Relaxed structures: Ni5SiSe2

In Ni5SiSe2, a fraction x of the Se atoms was replaced by S. Every composition used one cell of 16 atoms with 4 of these sites, and the atoms and the lattice relaxed.

Ni10Si2Se3S (Amm2), relaxed in rev-vdW-DF2 (VASP):
{"group": "Amm2", "cell": {"a": 5.02, "b": 5.021, "c": 17.583}, "sites": [["Ni", "2a", 0, 0, 0.9998], ["Ni", "2b", 0.5, 0, 0.4991], ["Ni", "8f", 0.2492, 0.2491, 0.9026], ["Ni", "8f", 0.2501, 0.2499, 0.5958], ["S", "2a", 0, 0, 0.8275], ["Se", "2a", 0, 0, 0.1826], ["Se", "2b", 0.5, 0, 0.3158], ["Se", "2b", 0.5, 0, 0.6827], ["Si", "2a", 0, 0, 0.4995], ["Si", "2b", 0.5, 0, 0.9995]]}

Ni5SiSeS (Cmcm), relaxed in rev-vdW-DF2 (VASP):
{"group": "Cmcm", "cell": {"a": 5.007, "b": 17.415, "c": 5.007}, "sites": [["Ni", "4c", 0, 0.2492, 0.75], ["Ni", "16h", 0.2491, 0.3481, 0.5009], ["S", "4c", 0, 0.4241, 0.75], ["Se", "4c", 0, 0.0641, 0.75], ["Si", "4c", 0, 0.25, 0.25]]}

Ni10Si2SeS3 (Amm2), relaxed in rev-vdW-DF2 (VASP):
{"group": "Amm2", "cell": {"a": 4.994, "b": 4.995, "c": 17.182}, "sites": [["Ni", "2a", 0, 0, 0.9998], ["Ni", "2b", 0.5, 0, 0.499], ["Ni", "8f", 0.2499, 0.2499, 0.8992], ["Ni", "8f", 0.2507, 0.2492, 0.5992], ["S", "2a", 0, 0, 0.822], ["S", "2b", 0.5, 0, 0.322], ["S", "2b", 0.5, 0, 0.6764], ["Se", "2a", 0, 0, 0.1883], ["Si", "2a", 0, 0, 0.4995], ["Si", "2b", 0.5, 0, 0.9995]]}

Ni5SiS2 (I4/mmm), relaxed in r2SCAN+D3(BJ) (VASP):
{"group": "I4/mmm", "cell": {"a": 3.494, "c": 16.83}, "sites": [["Ni", "2a", 0, 0, 0], ["Ni", "8g", 0, 0.5, 0.1013], ["S", "4e", 0, 0, 0.1793], ["Si", "2b", 0, 0, 0.5]]}

Ni5SiS2 (I4/mmm), relaxed in rev-vdW-DF2 (VASP):
{"group": "I4/mmm", "cell": {"a": 3.523, "c": 16.963}, "sites": [["Ni", "2a", 0, 0, 0], ["Ni", "8g", 0, 0.5, 0.1018], ["S", "4e", 0, 0, 0.1801], ["Si", "2b", 0, 0, 0.5]]}
